Relaxed structures from a DFT study of a Si dangling bond (backed by two Ge and one O) near the interface of HfO2/SiO2 on Si0.75Ge0.25(001) strained to Si

They can include metastable forms and reference structures, such as a clean host or a free molecule. Learned potentials proposed many of the starting structures, and made any amorphous part.

A reaction's end (Ge22H5Hf33O130Si100, charge +1), relaxed in r2SCAN:
290
Lattice="10.8885 0 0 0 10.8885 0 1.0626 -0.3853 38.1647" pbc="T T T"
O 2.849 2.767 0.07
O 8.307 8.133 0.135
Si 4.031 3.888 0.222
Si 9.474 9.262 0.209
Si 1.605 1.746 0.33
Si 1.999 7.061 0.285
Si 4.074 9.383 0.284
Si 7.198 6.975 0.405
Si 9.19 3.599 0.5
Si 7.559 1.846 0.58
Ge 2.829 0.051 1.539
Si 0.252 8.142 1.496
Si 5.654 2.771 1.583
Si 3.06 5.515 1.646
Ge 5.586 8.174 1.636
Si 8.519 0.033 1.675
Ge 8.306 5.397 1.737
Ge 0.092 2.748 1.781
Si 4.295 1.364 2.937
Ge 1.565 4.215 3.013
Si 9.814 6.796 2.963
Si 1.523 9.521 2.972
Ge 7.006 9.6 2.99
Si 6.926 4.072 3.12
Si 4.335 6.802 3.116
Si 9.781 1.298 3.191
Si 5.611 0.042 4.384
Ge 2.942 2.735 4.361
Si 8.348 2.708 4.435
Si 0.203 5.512 4.44
Si 2.912 8.197 4.373
Ge 8.408 8.156 4.357
Si 5.652 5.456 4.505
Si 0.265 10.836 4.478
Si 1.594 1.366 5.806
Si 6.976 1.365 5.762
Si 4.263 4.101 5.791
Si 9.735 4.098 5.783
Si 7.042 6.819 5.82
Si 1.567 6.854 5.763
Si 4.282 9.546 5.774
Si 9.743 9.518 5.783
Ge 8.357 0.001 7.143
Si 2.966 0.04 7.172
Si 0.211 2.732 7.159
Ge 5.614 2.716 7.153
Ge 2.908 5.48 7.164
Si 8.409 5.47 7.176
Ge 11.071 8.146 7.179
Si 5.657 8.188 7.162
Si 9.738 1.37 8.529
Ge 7 4.119 8.548
Si 4.317 6.818 8.548
Ge 1.57 9.567 8.549
Si 4.293 1.368 8.591
Si 1.544 4.103 8.55
Si 9.723 6.797 8.604
Si 7.008 9.53 8.562
Si 5.69 0.023 9.935
Si 11.036 0.002 9.915
Si 2.947 2.791 9.904
Si 5.631 5.467 9.949
Si 8.359 8.181 9.947
Ge 8.359 2.698 9.954
Si 11.095 5.444 9.952
Ge 2.962 8.173 9.959
Si 1.552 1.395 11.137
Si 9.701 4.112 11.29
Si 1.56 6.803 11.329
Si 6.984 6.827 11.294
Si 4.372 9.559 11.293
Si 7 1.339 11.399
Si 4.308 4.111 11.361
Si 9.693 9.542 11.356
Ge 2.957 0.104 12.512
Ge 11.054 2.656 12.551
Si 2.974 5.53 12.707
Ge 8.332 5.472 12.7
Si 11.094 8.177 12.684
Si 8.333 -0.028 12.803
Si 5.659 2.727 12.765
Ge 5.68 8.188 12.755
Ge 1.56 4.069 13.89
Si 1.643 9.592 13.878
Si 4.285 1.327 14.082
Si 9.765 1.315 14.07
Si 9.742 6.846 14.084
Si 6.981 4.097 14.166
Si 4.232 6.907 14.19
Ge 7.03 9.52 14.356
Si 2.637 2.498 15.236
Si 10.916 5.208 15.24
Si 0.541 0.17 15.304
Si 8.708 2.963 15.327
Si 3.252 8.764 15.359
Si 5.049 10.413 15.408
Si 5.834 5.753 15.453
Si 8.249 7.829 15.633
O 1.566 1.369 15.743
O 9.814 4.097 15.803
O 7.06 6.744 15.886
H 0.798 5.818 16.344
O 3.063 3.302 16.578
O 8.171 2.187 16.662
O 11.18 10.236 16.706
H 5.289 -0.042 16.815
O 2.464 8.638 16.825
O 5.109 5.406 16.872
O 8.892 8.069 17.129
Si 1.266 9.353 17.682
O 6.47 3.546 18.045
Si 2.589 3.375 18.124
Si 7.853 2.71 18.161
O 1.063 3.967 18.233
O 10.026 5.899 18.16
Si 5.308 4.646 18.276
Si 9.78 7.488 18.366
O 11.211 8.242 18.385
O 2.681 1.894 18.74
O 9.221 3.458 18.656
O 3.822 4.214 18.796
Si 10.498 4.48 18.807
O 1.954 10.257 18.834
O 7.444 1.494 19.119
O 5.943 5.57 19.449
Si 2.058 0.75 19.677
O 8.998 7.725 19.797
O 11.445 1.272 20.041
O 6.659 10.065 20.138
Si 7.524 0.541 20.407
O 10.722 4.727 20.38
O 9.119 0.248 20.599
O 2.918 0.563 21.029
Si 6.376 5.179 20.961
Si 10.384 1.024 21.207
O 7.822 4.526 21.239
Si 9.188 7.981 21.39
Hf 5.991 8.791 21.462
O 5.276 4.144 21.593
O 6.368 6.649 21.672
O 7.065 1.208 21.799
O 3.245 5.747 21.825
O 10.353 8.948 21.752
Hf 9.708 4.456 21.982
O 10.022 2.407 22.056
O 4.143 8.222 22.061
O 9.316 6.572 22.247
O 7.843 8.558 22.213
O 2.839 3.133 22.322
Si 3.881 4.353 22.348
O 1.541 7.688 22.31
O 11.046 0.275 22.488
Si 3.004 7.173 22.533
O 5.389 10.265 22.73
Hf 3.133 1.024 22.935
O 11.28 4.805 23.305
Hf 0.686 9.226 23.28
O 2.578 9.948 23.45
Hf 7.567 6.62 23.488
Hf 6.568 0.841 23.683
O 4.889 1.944 23.736
O 1.583 1.806 23.895
O 3.832 4.583 24.009
O 6.457 4.992 23.987
Hf 10.425 1.535 24.102
O 8.848 4.852 24.113
O 8.398 1.974 24.165
O 3.332 7.19 24.21
O 5.869 7.597 24.209
Hf 1.836 3.82 24.327
Hf 4.432 9.179 24.278
O 11.45 7.821 24.819
Hf 10.418 6.025 24.884
O 8.714 7.441 24.945
O 10.625 10.599 24.888
O 6.211 10.136 25.045
Hf 5.026 5.909 25.145
O 3.706 0.327 25.222
Hf 7.496 3.595 25.174
O 10.986 3.062 25.415
O 1.364 5.47 25.626
O 6.568 1.661 25.702
Hf 4.528 2.19 25.867
O 2.703 3.004 26.06
O 5.577 4 26.103
Hf 2.143 7.307 26.163
O 3.703 8.761 26.185
O 6.685 6.262 26.491
O 3.745 6.01 26.673
O 8.595 9.758 26.677
O 9.773 5.982 26.763
Hf 6.814 -0.252 26.903
Hf 8.284 7.575 26.933
Hf 10.514 10.412 26.934
O 1.445 0.768 27.016
O 1.269 9.111 27.025
O 7.981 3.741 27.075
Hf 3.013 10.465 27.054
O 9.914 1.443 27.198
Hf 0.926 2.708 27.303
O 4.675 0.893 27.516
O 6.481 8.812 27.713
Hf 6.494 4.905 28.051
O 1.921 6.886 28.23
O 9.962 7.931 28.174
O 7.252 1.12 28.349
O 10.376 3.901 28.366
Hf 8.863 2.483 28.534
O 2.226 3.778 28.483
O 4.888 3.665 28.634
Hf 3.362 5.461 28.65
O 8.012 6.154 28.712
Hf 9.944 5.847 28.893
O 5.205 6.383 29.011
O 2.763 9.701 29.021
O 10.609 10.322 29.028
Hf 0.822 8.5 29.125
Hf 5.58 1.864 29.351
O 0.908 1.861 29.52
Hf 5.748 8.321 29.536
O 7.281 3.45 29.572
O 5.389 10.472 29.819
O 3.716 1.496 30.071
O 11.044 6.933 30.278
O 9.248 1.856 30.445
Hf 2.347 2.961 30.359
O 2.885 5.103 30.546
O 7.366 8.199 30.519
Hf 10.891 0.477 30.725
Hf 3.585 10.345 30.672
O 9.515 4.638 30.907
O 0.919 9.352 31.04
O 4.394 8.459 31.056
O 5.852 2.462 31.412
Hf 7.912 3.225 31.544
O 1.934 0.845 31.768
O 1.047 3.677 31.824
Si 10.565 4.492 32.113
Si 7.692 8.391 32.085
O 3.503 3.375 32.244
O 7.051 4.905 32.232
Hf 11.147 7.859 32.28
O 9.878 0.068 32.43
O 2.374 7.202 32.418
O 9.154 7.842 32.365
O 7.439 9.942 32.47
Hf 2.499 5.175 32.615
Si 4.824 2.576 32.674
O 11.211 5.808 32.777
O 7.807 1.704 32.853
O 6.487 7.576 32.909
O 3.196 9.824 32.868
Si 8.407 0.226 33.046
O 4.247 1.105 33.073
O 4.707 5.927 33.118
Hf 4.036 7.942 33.109
Si 2.733 0.461 33.15
O 9.757 3.579 33.233
Si 6.357 5.925 33.24
O 5.456 3.278 34.016
O 11.171 8.724 34.086
O 1.91 0.775 34.472
O 2.371 5.211 34.584
O 8.279 0.043 34.697
O 7.177 5.818 34.653
Si 10 3.46 34.877
O 3.39 7.611 34.977
O 11.508 2.886 35.229
O 9.644 4.927 35.433
O 9.227 7.475 35.397
O 3.484 2.535 35.495
O 8.806 2.525 35.457
Si 5.099 2.815 35.544
Si 10.72 8.157 35.513
Si 7.801 1.283 35.591
Si 1.952 1.953 35.589
Si 8.472 6.058 35.611
Si 2.405 6.462 35.603
O 6.223 1.592 35.757
O 11.805 7.04 35.945
O 5.428 3.819 36.783
O 10.688 9.269 36.761
H 8.865 -0.116 36.999
O 8.272 0.651 37.138
O 1.849 1.262 37.052
O 2.823 5.859 37.062
O 7.858 5.975 37.113
H 5.801 9.578 37.248
H 10.708 3.591 37.317
O 4.029 7.901 37.959

A reaction's end (Ge22H5Hf33O130Si100, charge +1), relaxed in r2SCAN:
290
Lattice="10.8885 0 0 0 10.8885 0 1.0626 -0.3853 38.1647" pbc="T T T"
O 2.891 2.712 0.022
O 8.316 8.149 0.113
Si 9.485 9.28 0.193
Si 1.594 1.753 0.342
Si 4.047 3.86 0.262
Si 2.002 7.073 0.286
Si 4.055 9.411 0.307
Si 7.206 7.001 0.401
Si 7.508 1.821 0.532
Si 9.141 3.594 0.495
Si 0.247 8.147 1.496
Ge 2.809 0.067 1.573
Si 8.524 0.053 1.64
Si 5.677 2.784 1.642
Si 3.057 5.518 1.643
Ge 5.595 8.202 1.631
Ge 8.296 5.411 1.739
Ge 0.075 2.782 1.766
Si 4.287 1.383 2.961
Ge 1.558 4.225 3.015
Si 9.81 6.804 2.965
Si 1.509 9.521 2.986
Ge 7.023 9.628 2.98
Si 4.338 6.818 3.107
Si 9.774 1.308 3.173
Si 6.923 4.111 3.152
Si 5.616 0.05 4.386
Ge 2.93 2.749 4.375
Si 8.352 2.723 4.433
Si 0.199 5.524 4.444
Si 2.912 8.205 4.375
Ge 8.404 8.171 4.355
Si 0.254 -0.034 4.478
Si 5.648 5.489 4.522
Si 1.585 1.376 5.813
Si 6.978 1.381 5.761
Si 4.258 4.121 5.796
Si 9.735 4.107 5.787
Si 7.042 6.843 5.831
Si 1.567 6.865 5.765
Si 9.738 9.532 5.784
Si 4.285 9.555 5.775
Ge 8.354 0.014 7.146
Si 2.965 0.05 7.172
Si 0.208 2.743 7.167
Ge 5.613 2.731 7.152
Ge 2.904 5.493 7.172
Si 8.408 5.483 7.177
Si 5.656 8.205 7.173
Ge 11.069 8.161 7.177
Si 9.735 1.381 8.534
Ge 6.999 4.131 8.549
Si 4.293 1.381 8.591
Si 1.542 4.114 8.556
Si 4.315 6.83 8.553
Si 9.723 6.809 8.604
Si 7.007 9.546 8.569
Ge 1.569 9.577 8.551
Si 5.688 0.037 9.939
Si 11.035 0.011 9.918
Si 2.947 2.801 9.906
Si 8.359 8.192 9.949
Ge 8.356 2.709 9.957
Si 5.631 5.478 9.952
Si 11.093 5.456 9.955
Ge 2.96 8.184 9.963
Si 1.552 1.404 11.139
Si 9.7 4.122 11.292
Si 1.559 6.813 11.333
Si 6.984 6.838 11.296
Si 4.371 9.57 11.295
Si 6.999 1.35 11.403
Si 4.307 4.12 11.363
Si 9.693 9.551 11.359
Ge 2.955 0.113 12.515
Ge 11.054 2.666 12.552
Si 2.973 5.538 12.709
Ge 8.331 5.482 12.701
Si 11.092 8.186 12.688
Si 8.332 -0.018 12.805
Si 5.657 2.736 12.768
Ge 5.679 8.197 12.756
Ge 1.56 4.077 13.892
Si 1.643 9.6 13.88
Si 4.285 1.334 14.084
Si 9.766 1.323 14.071
Si 9.741 6.854 14.087
Si 6.982 4.106 14.166
Si 4.233 6.914 14.191
Ge 7.03 9.529 14.359
Si 2.636 2.504 15.237
Si 10.916 5.215 15.242
Si 0.541 0.178 15.306
Si 8.709 2.972 15.326
Si 3.252 8.769 15.359
Si 5.048 10.42 15.41
Si 5.835 5.759 15.454
Si 8.248 7.836 15.634
O 1.565 1.377 15.75
O 9.814 4.104 15.808
O 7.057 6.753 15.892
H 0.798 5.825 16.346
O 3.066 3.307 16.58
O 8.168 2.194 16.66
O 11.18 10.241 16.709
H 5.286 -0.035 16.818
O 2.462 8.639 16.825
O 5.112 5.404 16.873
O 8.892 8.073 17.132
Si 1.266 9.355 17.68
Si 2.591 3.377 18.124
O 6.467 3.541 18.058
Si 7.854 2.71 18.161
O 1.064 3.966 18.234
O 10.028 5.901 18.162
Si 5.308 4.647 18.277
Si 9.781 7.49 18.366
O 11.211 8.245 18.388
O 2.685 1.896 18.742
O 9.22 3.459 18.659
O 3.821 4.218 18.799
Si 10.498 4.48 18.805
O 1.957 10.257 18.834
O 7.453 1.488 19.116
O 5.944 5.572 19.45
Si 2.062 0.75 19.673
O 8.998 7.723 19.799
O 0.561 1.272 20.04
O 6.666 10.059 20.135
Si 7.531 0.535 20.404
O 10.725 4.724 20.379
O 9.125 0.241 20.6
O 2.922 0.559 21.026
Si 6.379 5.174 20.96
Si 10.389 1.019 21.206
O 7.824 4.522 21.241
Si 9.19 7.975 21.391
Hf 5.996 8.783 21.456
O 5.279 4.137 21.59
O 6.37 6.642 21.675
O 7.07 1.202 21.796
O 3.248 5.74 21.823
O 10.354 8.942 21.756
Hf 9.711 4.449 21.979
O 10.026 2.401 22.058
O 4.149 8.214 22.066
O 9.32 6.566 22.249
O 7.844 8.551 22.215
O 2.841 3.126 22.321
Si 3.884 4.345 22.345
O 1.546 7.683 22.308
O 11.054 0.27 22.486
Si 3.008 7.165 22.532
O 5.394 10.257 22.726
Hf 3.137 1.017 22.931
O 11.284 4.798 23.304
Hf 0.691 9.22 23.279
O 2.584 9.942 23.449
Hf 7.57 6.611 23.487
Hf 6.572 0.834 23.678
O 4.893 1.936 23.734
O 1.588 1.799 23.896
O 3.836 4.574 24.007
O 6.461 4.981 23.986
Hf 10.43 1.527 24.099
O 8.852 4.844 24.112
O 8.402 1.965 24.164
O 3.335 7.18 24.21
O 5.873 7.586 24.212
Hf 1.84 3.812 24.324
Hf 4.438 9.169 24.272
O 11.455 7.813 24.817
Hf 10.422 6.017 24.881
O 8.718 7.432 24.944
O 10.629 10.59 24.886
O 6.218 10.126 25.039
Hf 5.03 5.899 25.143
O 3.714 0.318 25.222
Hf 7.501 3.586 25.171
O 10.99 3.054 25.413
O 1.368 5.461 25.625
O 6.571 1.65 25.7
Hf 4.532 2.183 25.865
O 2.707 2.997 26.059
O 5.582 3.99 26.102
Hf 2.149 7.298 26.159
O 3.708 8.751 26.181
O 6.69 6.252 26.491
O 3.75 5.998 26.672
O 8.601 9.747 26.675
O 9.776 5.972 26.761
Hf 6.821 -0.263 26.895
Hf 8.289 7.564 26.931
Hf 10.52 10.402 26.931
O 1.449 0.758 27.012
O 1.274 9.1 27.022
Hf 3.018 10.456 27.048
O 7.985 3.731 27.073
O 9.919 1.432 27.195
Hf 0.932 2.698 27.299
O 4.676 0.888 27.517
O 6.483 8.803 27.707
Hf 6.498 4.896 28.049
O 1.93 6.878 28.229
O 9.968 7.92 28.173
O 7.257 1.107 28.347
O 10.383 3.888 28.362
Hf 8.867 2.473 28.526
O 2.23 3.769 28.484
O 4.893 3.652 28.632
Hf 3.369 5.452 28.647
O 8.016 6.143 28.713
Hf 9.95 5.835 28.891
O 5.212 6.373 29.01
O 2.765 9.691 29.014
O 10.612 10.311 29.027
Hf 0.827 8.488 29.122
Hf 5.585 1.852 29.347
O 0.922 1.845 29.519
Hf 5.757 8.314 29.531
O 7.283 3.435 29.57
O 5.389 10.459 29.816
O 3.726 1.483 30.082
O 11.056 6.919 30.273
O 9.262 1.849 30.437
Hf 2.357 2.948 30.357
O 2.904 5.081 30.548
O 7.381 8.214 30.509
Hf 10.896 0.468 30.722
Hf 3.583 10.329 30.667
O 9.525 4.634 30.894
O 4.395 8.446 31.047
O 0.931 9.343 31.036
O 5.856 2.449 31.416
Hf 7.924 3.212 31.538
O 1.942 0.834 31.772
O 1.052 3.662 31.82
Si 10.571 4.484 32.102
Si 7.707 8.39 32.077
O 7.063 4.886 32.242
O 3.514 3.361 32.263
Hf 11.16 7.849 32.28
O 9.889 0.065 32.435
O 2.384 7.186 32.411
O 9.165 7.832 32.354
O 7.452 9.933 32.488
Hf 2.501 5.162 32.608
Si 4.831 2.552 32.673
O 7.81 1.689 32.828
O 11.224 5.792 32.777
O 6.495 7.57 32.886
O 3.206 9.812 32.869
Si 8.418 0.223 33.053
O 4.248 1.094 33.107
O 4.724 5.914 33.112
Hf 4.047 7.925 33.099
Si 2.732 0.445 33.154
O 9.745 3.574 33.213
Si 6.373 5.925 33.233
O 5.481 3.229 34.041
O 11.196 8.708 34.077
O 1.907 0.76 34.476
O 2.43 5.172 34.58
O 8.294 0.033 34.705
O 7.175 5.836 34.654
Si 9.956 3.461 34.86
O 3.406 7.595 34.965
O 11.447 2.853 35.222
O 8.726 2.548 35.41
O 9.624 4.926 35.417
O 9.248 7.479 35.39
O 3.406 2.584 35.484
Si 4.988 2.881 35.539
Si 10.757 8.133 35.509
Si 1.887 1.936 35.592
Si 8.473 6.076 35.611
Si 2.43 6.435 35.59
Si 7.926 1.204 35.712
O 6.102 1.448 35.735
O 11.81 6.962 35.88
H 5.798 0.818 36.416
O 5.463 3.77 36.789
O 10.813 9.214 36.756
O 1.845 1.255 37.055
O 2.853 5.863 37.058
O 7.858 5.99 37.111
O 8.071 0.781 37.233
H 10.672 3.624 37.325
H 5.755 9.645 37.258
O 4.026 7.924 37.96

A reaction's end (Ge22H5Hf33O130Si100, charge +1), relaxed in r2SCAN:
290
Lattice="10.8885 0 0 0 10.8885 0 1.0626 -0.3853 38.1647" pbc="T T T"
O 2.837 2.764 0.087
O 8.288 8.152 0.142
Si 4.051 3.858 0.211
Si 9.467 9.275 0.189
Si 1.542 1.812 0.302
Si 1.955 7.007 0.306
Si 7.225 6.958 0.378
Si 7.497 1.798 0.472
Si 9.131 3.578 0.475
Si 3.924 9.283 0.729
Si 0.217 8.123 1.496
Si 8.521 0.057 1.627
Ge 2.76 0.178 1.608
Si 5.681 2.778 1.601
Si 3.062 5.48 1.643
Ge 8.303 5.386 1.739
Ge 5.667 8.124 1.725
Ge 10.932 2.777 1.779
Si 4.323 1.406 2.979
Ge 1.557 4.202 3.021
Si 9.802 6.783 2.979
Si 1.507 9.473 2.987
Ge 7.054 9.641 3.01
Si 6.92 4.081 3.139
Si 9.77 1.285 3.177
Si 4.305 6.756 3.152
Si 5.619 0.042 4.403
Ge 2.933 2.741 4.39
Si 8.352 2.706 4.435
Si 0.2 5.503 4.45
Si 2.915 8.185 4.401
Ge 8.413 8.155 4.375
Si 0.265 -0.043 4.481
Si 5.664 5.449 4.538
Si 1.594 1.361 5.823
Si 6.984 1.372 5.775
Si 4.26 4.102 5.817
Si 9.734 4.089 5.793
Si 1.56 6.843 5.782
Si 7.042 6.827 5.842
Si 4.289 9.545 5.789
Si 9.755 9.513 5.794
Si 2.968 0.036 7.186
Ge 8.366 0.003 7.153
Si 0.21 2.728 7.173
Ge 5.617 2.715 7.17
Ge 2.908 5.48 7.186
Si 8.412 5.467 7.186
Ge 11.074 8.145 7.197
Si 5.659 8.189 7.184
Si 9.741 1.369 8.546
Si 4.295 1.365 8.605
Si 1.545 4.098 8.565
Ge 7.003 4.12 8.562
Si 4.319 6.819 8.567
Si 9.724 6.793 8.616
Si 7.015 9.531 8.575
Ge 1.574 9.563 8.565
Si 5.696 0.024 9.946
Si 11.039 -0.001 9.93
Si 2.951 2.789 9.918
Ge 8.361 2.697 9.967
Si 11.096 5.441 9.964
Si 5.635 5.466 9.964
Ge 2.965 8.172 9.977
Si 8.363 8.178 9.959
Si 1.556 1.392 11.15
Si 9.703 4.109 11.303
Si 1.562 6.8 11.341
Si 6.987 6.826 11.307
Si 4.378 9.559 11.304
Si 7.003 1.338 11.412
Si 4.311 4.108 11.374
Si 9.696 9.539 11.368
Ge 2.963 0.103 12.524
Ge 11.057 2.653 12.562
Si 2.977 5.528 12.717
Ge 8.335 5.469 12.713
Si 11.097 8.174 12.696
Si 8.336 -0.031 12.814
Si 5.662 2.725 12.778
Ge 5.684 8.187 12.766
Ge 1.562 4.067 13.898
Si 1.648 9.59 13.886
Si 4.289 1.325 14.095
Si 9.768 1.311 14.079
Si 9.745 6.843 14.094
Si 6.983 4.095 14.178
Si 4.235 6.906 14.198
Ge 7.033 9.519 14.368
Si 2.639 2.497 15.246
Si 0.544 0.166 15.312
Si 8.711 2.959 15.337
Si 10.921 5.206 15.251
Si 3.255 8.761 15.369
Si 5.052 10.411 15.42
Si 5.833 5.751 15.463
Si 8.252 7.826 15.642
O 1.567 1.367 15.747
O 9.818 4.093 15.805
O 7.061 6.743 15.889
H 0.807 5.816 16.351
O 3.063 3.304 16.584
O 8.175 2.178 16.667
O 11.182 10.229 16.71
H 5.294 -0.044 16.826
O 2.465 8.633 16.83
O 5.101 5.411 16.876
O 8.897 8.069 17.131
Si 1.268 9.349 17.692
O 6.473 3.551 18.026
Si 2.589 3.372 18.132
Si 7.852 2.71 18.166
O 1.064 3.965 18.235
O 10.027 5.896 18.154
Si 5.31 4.646 18.28
Si 9.781 7.483 18.372
O 11.214 8.235 18.388
O 2.682 1.889 18.738
O 9.222 3.456 18.654
O 3.824 4.21 18.799
Si 10.498 4.479 18.813
O 1.957 10.255 18.837
O 7.428 1.5 19.123
O 5.949 5.568 19.447
Si 2.062 0.748 19.684
O 8.994 7.721 19.795
O 0.56 1.272 20.04
O 6.66 10.063 20.133
Si 7.523 0.539 20.407
O 10.723 4.731 20.381
O 9.121 0.254 20.582
O 2.923 0.56 21.03
Si 6.381 5.18 20.963
Si 10.382 1.026 21.205
O 7.825 4.522 21.232
Si 9.188 7.982 21.389
Hf 5.991 8.793 21.465
O 5.278 4.146 21.588
O 6.376 6.652 21.666
O 10.358 8.948 21.737
O 7.071 1.202 21.8
O 3.245 5.746 21.816
Hf 9.708 4.455 21.988
O 4.142 8.22 22.041
O 10.022 2.409 22.051
O 9.316 6.573 22.243
O 7.847 8.564 22.213
O 2.843 3.13 22.317
Si 3.881 4.353 22.344
O 1.542 7.687 22.3
O 11.038 0.273 22.485
Si 3.004 7.173 22.523
O 5.384 10.268 22.727
Hf 3.139 1.024 22.941
O 11.284 4.807 23.3
Hf 0.686 9.224 23.274
O 2.576 9.945 23.442
Hf 7.571 6.627 23.49
Hf 6.57 0.84 23.686
O 4.894 1.949 23.734
O 1.582 1.805 23.888
O 3.833 4.586 24.003
O 6.46 4.997 23.976
Hf 10.426 1.532 24.105
O 8.851 4.853 24.105
O 8.399 1.974 24.158
O 3.335 7.193 24.199
O 5.87 7.603 24.198
Hf 1.837 3.819 24.324
Hf 4.43 9.18 24.274
O 11.452 7.818 24.81
Hf 10.42 6.023 24.885
O 8.72 7.442 24.943
O 10.625 10.594 24.882
O 6.21 10.137 25.042
Hf 5.028 5.912 25.137
O 3.705 0.329 25.208
Hf 7.494 3.596 25.165
O 10.988 3.064 25.409
O 1.369 5.47 25.62
O 6.57 1.661 25.698
Hf 4.531 2.193 25.866
O 2.705 3.003 26.054
O 5.578 4.002 26.089
Hf 2.145 7.308 26.157
O 3.703 8.763 26.177
O 6.688 6.263 26.48
O 3.75 6.014 26.663
O 8.594 9.756 26.674
O 9.778 5.983 26.762
Hf 6.813 -0.256 26.902
Hf 8.288 7.574 26.934
Hf 10.512 10.412 26.932
O 1.444 0.767 27.003
O 1.268 9.11 27.016
Hf 3.011 10.466 27.046
O 7.983 3.746 27.061
O 9.911 1.443 27.181
Hf 0.927 2.708 27.302
O 4.674 0.889 27.505
O 6.48 8.808 27.707
Hf 6.496 4.908 28.045
O 1.926 6.889 28.219
O 9.963 7.929 28.175
O 7.252 1.12 28.342
O 10.376 3.902 28.356
Hf 8.862 2.485 28.519
O 2.225 3.783 28.475
O 4.888 3.665 28.616
Hf 3.367 5.463 28.64
O 8.014 6.155 28.705
Hf 9.947 5.845 28.898
O 5.21 6.386 29.006
O 2.768 9.694 29.008
O 10.607 10.323 29.02
Hf 0.824 8.501 29.119
Hf 5.58 1.866 29.345
O 0.908 1.858 29.499
Hf 5.758 8.325 29.537
O 7.282 3.452 29.556
O 5.389 10.473 29.807
O 3.713 1.494 30.054
Hf 2.342 2.959 30.349
O 11.062 6.931 30.272
O 9.259 1.864 30.424
O 2.889 5.111 30.534
O 7.393 8.221 30.496
Hf 10.881 0.482 30.723
Hf 3.583 10.349 30.661
O 9.522 4.654 30.894
O 0.923 9.359 31.028
O 4.41 8.47 31.064
O 5.844 2.471 31.392
Hf 7.917 3.22 31.533
O 1.92 0.868 31.75
O 1.046 3.684 31.808
Si 10.567 4.499 32.105
Si 7.715 8.395 32.067
O 3.497 3.377 32.221
O 7.054 4.896 32.225
Hf 11.169 7.863 32.274
O 9.873 0.072 32.429
O 2.389 7.214 32.425
O 9.175 7.843 32.35
O 7.446 9.934 32.476
Hf 2.507 5.187 32.595
Si 4.818 2.583 32.656
O 7.803 1.695 32.797
O 11.224 5.809 32.776
O 3.161 9.829 32.836
O 6.51 7.563 32.868
Si 8.402 0.23 33.068
Si 2.719 0.469 33.128
O 4.237 1.107 33.05
O 4.711 5.947 33.101
Hf 4.061 7.967 33.115
O 9.746 3.58 33.211
Si 6.361 5.925 33.22
O 5.427 3.302 33.996
O 11.199 8.698 34.09
H 5.651 9.597 34.365
O 1.903 0.775 34.456
O 2.421 5.172 34.573
O 7.165 5.834 34.646
O 8.249 0.044 34.699
Si 9.96 3.427 34.86
H 5.156 9.355 34.876
O 3.394 7.601 34.985
O 11.488 2.888 35.213
O 8.78 2.492 35.425
O 9.616 4.9 35.424
O 9.245 7.458 35.406
O 3.472 2.532 35.495
Si 5.1 2.782 35.513
Si 10.751 8.115 35.509
Si 1.934 1.964 35.557
Si 8.47 6.049 35.591
Si 2.421 6.43 35.576
Si 7.793 1.226 35.696
O 6.177 1.548 35.669
O 11.805 6.952 35.909
O 5.437 3.774 36.777
O 10.805 9.195 36.766
O 1.823 1.278 37.033
O 2.866 5.866 37.053
O 7.848 5.974 37.103
O 8.103 0.75 37.209
H 10.723 3.637 37.338
O 4.007 7.916 38.092
